Relaxed surfaces of Ba2RhAu (P63/mmc)

Miller indices refer to the conventional cell with roughly a = 4.7 Å, c = 16.0 Å. A slab's termination, or an adsorbate's site, needn't be the most stable one. Unless it was free, the lattice is the bulk crystal's, which may come from another functional.

A (0001) slab (2 Au, 4 Ba and 2 Rh atoms), relaxed in r2SCAN+rVV10:
8
Lattice="4.5787 0 0 -2.2894 3.9653 0 0 0 28.1761" pbc="T T F"
Ba 0 2.644 7.905
Au 0 0 9.882
Rh 2.289 1.322 9.85
Ba 0 2.644 11.924
Ba 2.289 1.322 16.252
Au 0 0 18.294
Rh 0 2.644 18.326
Ba 2.289 1.322 20.271
